Relaxed point defects in Sn3Nb7O20 (C2/c)

Each is one defect in a periodic cell, named by the atoms that it adds and removes. Nearby atoms may have rearranged, and its site needn't be the most stable one. Unless it was free, the lattice is the bulk crystal's, which may come from another functional.

One O vacancy (Nb56O159Sn24, net moment 3.7 μB), relaxed in r2SCAN:
239
Lattice="-0.8934 0 11.1391 0.4467 9.7643 -5.5696 -28.5299 -2.4411 0.0451" pbc="T T T"
O -26.83 6.972 -5.005
O -21.935 7.501 -4.837
Sn -8.186 8.49 -4.676
Nb -25.224 6.136 -4.551
O -14.593 7.63 -4.071
O -4.491 7.659 -3.952
Nb -2.596 8.622 -3.99
O -9.535 7.02 -3.873
Sn -19.573 5.975 -3.836
O -24.391 7.602 -3.419
O -0.954 9.404 -3.433
O -25.76 5.087 -3.102
O -10.847 4.743 -3.023
O -20.871 4.486 -2.946
O -15.757 5.213 -2.909
Nb -14.038 6.133 -2.762
O -12.193 7.085 -2.656
O -7.105 7.755 -2.746
O -2.236 7.171 -2.577
O -17.186 7.538 -2.592
O -27.073 2.842 -2.213
Nb -5.494 3.654 -2.201
O -3.572 4.623 -2.226
Nb -5.476 8.549 -2.193
O -22.169 2.278 -2.077
Sn -8.376 6.238 -1.892
O -22.068 7.259 -1.932
Nb -25.463 3.654 -1.759
O -23.482 4.63 -1.745
O -18.472 5.265 -1.741
Nb -11.4 3.688 -1.591
O -13.375 4.617 -1.585
Nb -11.322 8.521 -1.595
Sn 0.099 3.789 -1.5
Sn 0.101 8.677 -1.513
Nb -16.873 1.207 -1.325
Nb -16.867 6.084 -1.283
O -14.84 7.14 -1.275
O -14.808 2.159 -1.245
O -4.72 2.181 -1.162
Nb -2.818 6.097 -1.205
O -4.711 7.068 -1.165
O -9.777 2.878 -1.117
O -9.685 7.736 -1.085
Sn -19.828 3.775 -1.018
O -6.051 4.731 -0.813
Nb -22.82 1.224 -0.732
O -24.64 2.17 -0.659
O -1.179 5.308 -0.648
Nb -22.785 6.021 -0.646
O -24.64 7.058 -0.648
O -25.989 -0.164 -0.324
O -25.965 4.715 -0.313
O -16.027 -0.302 -0.228
O -11.101 0.252 -0.243
O -15.989 4.633 -0.168
O -11.094 5.139 -0.245
O -21.104 5.294 -0.161
O -21.137 0.416 -0.138
Nb -14.24 -1.128 0.032
Nb -14.23 3.659 0.007
O -7.325 6.97 0.046
O -7.353 2.094 0.052
O -12.441 2.78 0.111
O -12.442 7.678 0.071
O -17.331 2.26 0.159
O -2.461 2.668 0.206
O -17.392 7.095 0.206
O -2.46 7.549 0.211
O -3.801 0.334 0.559
Nb -5.718 1.306 0.584
O -27.304 2.08 0.563
O -3.797 5.215 0.559
Nb -5.698 6.174 0.594
O -27.292 6.966 0.564
O -22.374 2.627 0.733
O -22.328 7.55 0.719
Sn -8.659 3.604 0.883
Sn -8.637 8.483 0.868
O -18.677 4.472 1.049
Nb -25.676 6.163 1.04
O -18.769 -0.378 1.127
O -23.739 0.298 1.052
O -13.582 0.337 1.121
Nb -25.685 1.287 1.06
O -23.691 5.213 1.057
Nb -11.648 6.244 1.143
O -13.602 5.25 1.179
Sn -28.625 -1.299 1.341
Nb -11.636 1.286 1.253
Sn -0.123 6.027 1.274
Nb -17.166 -1.236 1.462
O -15.055 2.777 1.549
Nb -17.061 3.65 1.519
O -15.06 7.699 1.499
Sn -20.214 1.136 1.649
O -4.946 2.777 1.62
Nb -3.04 3.733 1.586
O -4.939 7.658 1.624
Nb -3.045 8.623 1.582
O -9.998 2.118 1.669
O -10.012 7.013 1.663
Sn -19.989 5.965 1.841
Nb -23.063 -1.186 2.048
O -6.277 0.232 1.97
O -6.277 5.112 1.976
O -24.878 2.75 2.118
Nb -22.957 3.707 2.113
O -1.408 4.527 2.137
O -24.865 7.638 2.124
O -1.402 9.404 2.14
O -16.228 0.16 2.446
O -11.248 -0.156 2.538
O -26.219 0.191 2.453
O -11.291 4.774 2.53
O -26.204 5.095 2.468
O -21.385 -0.37 2.648
O -21.307 4.47 2.64
O -16.189 5.159 2.606
Nb -14.479 6.28 2.657
O -7.575 2.881 2.828
O -7.569 7.751 2.833
Nb -14.531 1.182 2.885
O -12.64 2.242 2.902
O -17.607 2.554 2.921
O -12.688 7.105 2.864
O -2.69 2.285 2.992
O -2.687 7.168 2.994
O -17.612 7.512 2.98
O -27.516 -2.043 3.338
O -4.023 -0.259 3.344
O -27.517 2.844 3.343
O -4.027 4.621 3.345
Nb -5.939 3.659 3.377
Nb -5.941 8.542 3.372
O -22.615 2.259 3.494
O -22.61 7.157 3.507
Sn -8.913 6.268 3.648
Sn -8.899 1.395 3.666
O -23.992 -0.267 3.834
Nb -25.897 3.646 3.81
O -23.938 4.6 3.837
O -18.859 5.215 3.795
Nb -25.9 -1.241 3.86
O -13.62 -0.303 3.865
Nb -11.85 3.715 3.918
O -13.746 4.668 4.001
Nb -11.852 8.615 4.014
Sn -0.335 3.795 4.076
Sn -0.348 8.68 4.058
Nb -16.743 1.23 4.161
Nb -17.26 6.109 4.25
O -15.282 7.034 4.279
Nb -3.261 1.217 4.376
O -5.171 2.181 4.406
O -15.161 2.383 4.435
Nb -3.27 6.098 4.368
O -5.166 7.064 4.406
O -10.234 7.761 4.447
Sn -20.764 -1.376 4.481
O -10.211 2.906 4.463
Sn -20.188 3.739 4.609
O -6.506 -0.151 4.759
O -6.505 4.729 4.76
O -1.627 0.422 4.918
Nb -23.277 1.211 4.853
O -25.109 2.165 4.908
O -1.628 5.307 4.922
Nb -23.182 6.06 4.867
O -25.09 7.046 4.912
O -26.458 -0.169 5.254
O -11.488 0.231 5.33
O -26.436 4.707 5.251
O -11.48 5.151 5.343
Nb -14.747 -0.97 5.367
O -16.632 -0.302 5.45
O -21.644 0.334 5.425
O -16.383 4.698 5.449
O -21.526 5.273 5.402
O -7.796 2.099 5.617
Nb -14.584 3.85 5.582
O -7.796 6.977 5.62
O -17.67 2.302 5.695
O -12.847 2.818 5.721
O -17.855 7.102 5.727
O -12.904 7.648 5.671
O -2.911 2.668 5.776
O -2.906 7.549 5.777
O -4.248 0.334 6.128
O -27.75 2.079 6.132
O -4.248 5.216 6.129
Nb -6.168 1.305 6.154
Nb -6.166 6.186 6.156
O -22.826 2.628 6.276
Sn -9.128 3.61 6.413
O -24.204 0.306 6.631
Nb -26.127 1.282 6.642
O -19.113 4.496 6.563
O -24.161 5.182 6.613
O -19.186 -0.361 6.686
O -14.088 0.402 6.672
Nb -12.045 1.286 6.75
O -13.986 5.322 6.796
Sn -0.57 6.023 6.833
Nb -12.03 6.184 6.765
Sn -0.549 1.143 6.864
Nb -17.6 -1.182 7.038
Nb -17.487 3.597 6.977
O -15.445 2.873 7.147
O -10.429 2.102 7.239
O -5.392 2.777 7.19
Nb -3.492 3.741 7.154
Sn -20.587 1.122 7.251
O -6.724 0.23 7.541
O -6.723 5.115 7.545
Nb -23.459 -1.176 7.64
Nb -23.418 3.716 7.634
O -25.32 2.754 7.697
O -1.852 4.524 7.706
O -26.669 0.207 8.041
O -11.792 -0.13 8.095
O -21.815 -0.356 8.231
O -16.678 0.316 8.164
Nb -14.916 1.258 8.324
O -8.013 2.866 8.413
O -13.119 2.203 8.473
O -18.025 2.649 8.513
O -3.135 2.285 8.561
O -27.963 -2.04 8.91
O -4.471 -0.261 8.915
Sn -9.33 1.38 9.235
Nb -26.338 -1.253 9.421
O -24.41 -0.273 9.415
O -14.286 -0.292 9.514
O -19.377 0.398 9.452
Nb -3.71 1.213 9.94
Sn -20.798 -1.106 10.062
O -6.955 -0.15 10.325
O -2.074 0.423 10.488
